Relaxed surfaces of Fe5P4O16 (P-1)

Miller indices refer to the conventional cell with roughly a = 5.2 Å, b = 8.0 Å, c = 8.4 Å, alpha = 112.0°, beta = 91.6°, gamma = 100.8°. A slab's termination, or an adsorbate's site, needn't be the most stable one. Unless it was free, the lattice is the bulk crystal's, which may come from another functional.

A (01-2) slab (30 Fe, 96 O and 24 P atoms), relaxed in r2SCAN:
150
Lattice="10.2657 0 0 -2.0128 14.4028 0 0 0 26.4081" pbc="T T F"
O 7.131 12.85 7.185
O 2.373 12.502 7.348
O 6.281 5.525 7.414
O 1.167 5.56 7.44
O -0.05 13.077 7.412
O 0.617 10.661 7.619
O 5.781 10.795 7.678
Fe -1.673 13.814 7.727
Fe 4.716 4.61 7.904
Fe -0.435 4.693 7.89
P 1.015 12.093 7.912
O 8.624 6.118 8.003
O 3.522 6.046 8.077
P 6.052 12.23 8.089
O 4.841 13.149 8.071
O 4.414 2.828 8.444
O 9.674 2.852 8.384
P 7.205 5.979 8.544
P 2.095 5.94 8.595
Fe 1.305 9.13 8.565
Fe 6.447 9.227 8.58
O 3.119 9.746 8.7
O 8.276 9.792 8.761
Fe 3.214 13.049 9.013
O 6.748 7.362 9.104
O 4.829 0.493 9.232
O 10.085 0.543 9.219
O 1.672 7.321 9.182
O 1.279 12.329 9.46
P 4.654 1.932 9.649
P 9.826 2.024 9.641
O 6.572 12.268 9.585
O 1.976 4.896 9.709
O 7.15 4.957 9.687
O 0.086 9.3 10.119
O 5.191 9.375 10.103
P -1.349 9.901 10.145
P 3.75 9.974 10.075
Fe 8.261 13.137 10.192
O 3.91 11.531 10.258
O 5.799 2.455 10.549
O -1.128 11.415 10.476
O 8.594 2.075 10.581
O 0.68 2.474 10.584
O 3.458 2.053 10.671
Fe 2.284 3.58 11.022
Fe 7.374 3.6 10.979
Fe 6.493 8.025 11.125
O 4.972 6.755 11.245
Fe 1.4 8.045 11.185
O 8.055 9.235 11.2
O 2.901 9.365 11.177
O -0.139 6.759 11.284
Fe 0.556 12.365 11.31
Fe 5.5 12.423 11.306
O 4.387 13.902 11.636
O -0.753 13.789 11.727
O 3.893 4.546 11.777
O 9.021 4.546 11.767
O 1.971 13.468 11.899
O 7.149 13.474 11.92
P 4.068 6.035 12.205
P 9.208 6.028 12.22
Fe 4.595 2.67 12.343
O 2.659 6.666 12.337
O 7.794 6.652 12.348
Fe 9.713 2.705 12.372
O 5.75 10.936 12.453
O 0.542 10.987 12.611
P 3.223 13.882 12.649
O 1.374 3.517 12.79
O 6.508 3.532 12.767
P -1.905 13.892 12.783
O -0.019 0.949 13.245
O 5.071 0.921 13.212
O 1.036 8.603 13.199
O 6.126 8.576 13.166
O -0.402 5.993 13.643
O 4.732 6.007 13.621
P 5.998 10.035 13.628
P 0.87 10.046 13.761
O 3.552 12.94 13.799
Fe 6.659 6.819 14.039
O -1.656 12.991 13.957
O 3.447 2.859 14.074
O 8.578 2.872 14.062
Fe 1.512 6.854 14.067
P 2.039 3.49 14.206
P 7.164 3.497 14.19
O 2.123 10.459 14.511
O 7.21 10.453 14.491
O 2.213 4.978 14.633
O 7.351 4.978 14.644
O 4.846 10.138 14.683
O -0.294 10.025 14.774
O 6.246 2.766 15.126
Fe -1.407 11.504 15.105
Fe 3.537 11.562 15.101
O 3.206 0.16 15.234
O 8.317 0.289 15.21
Fe 4.706 1.48 15.225
O 1.135 2.77 15.166
Fe 9.879 1.499 15.285
Fe 3.823 5.944 15.389
Fe 8.999 5.924 15.431
O 2.648 7.472 15.739
O 5.427 7.051 15.827
O 7.778 7.449 15.83
O 0.307 7.07 15.861
O 5.222 12.512 15.935
Fe 6.098 10.79 16.219
O 0.183 12.397 16.153
O 0.915 0.149 16.307
O 6.02 0.224 16.291
P 0.343 13.953 16.336
P 5.443 14.026 16.265
O 4.13 4.629 16.702
O 9.222 4.567 16.723
P 6.546 7.501 16.77
P 1.453 7.593 16.761
O 7.788 11.66 16.825
O 2.814 11.598 16.951
O 4.434 2.204 17.228
O 1.278 9.032 17.178
O 6.287 8.981 17.191
O 9.624 2.163 17.306
Fe 0.879 10.879 17.397
O 6.083 14.136 17.649
O 0.975 14.182 17.71
Fe 9.925 0.297 17.831
Fe 4.802 0.395 17.845
P 4.011 3.584 17.816
P 9.168 3.546 17.866
O 1.693 6.696 17.966
O 6.698 6.673 18.026
O 2.585 3.478 18.334
O -0.747 10.778 18.34
P 8.307 11.698 18.321
O 7.749 3.407 18.407
Fe 6.541 4.832 18.52
Fe 1.391 4.915 18.506
P 3.078 11.835 18.499
Fe 5.767 10.114 18.683
O -1.688 13.133 18.732
O 3.477 13.267 18.792
O -0.174 3.999 18.996
O 4.94 3.964 18.971
O 4.143 10.851 18.998
O 1.72 11.425 19.062
O 7.228 11.078 19.225
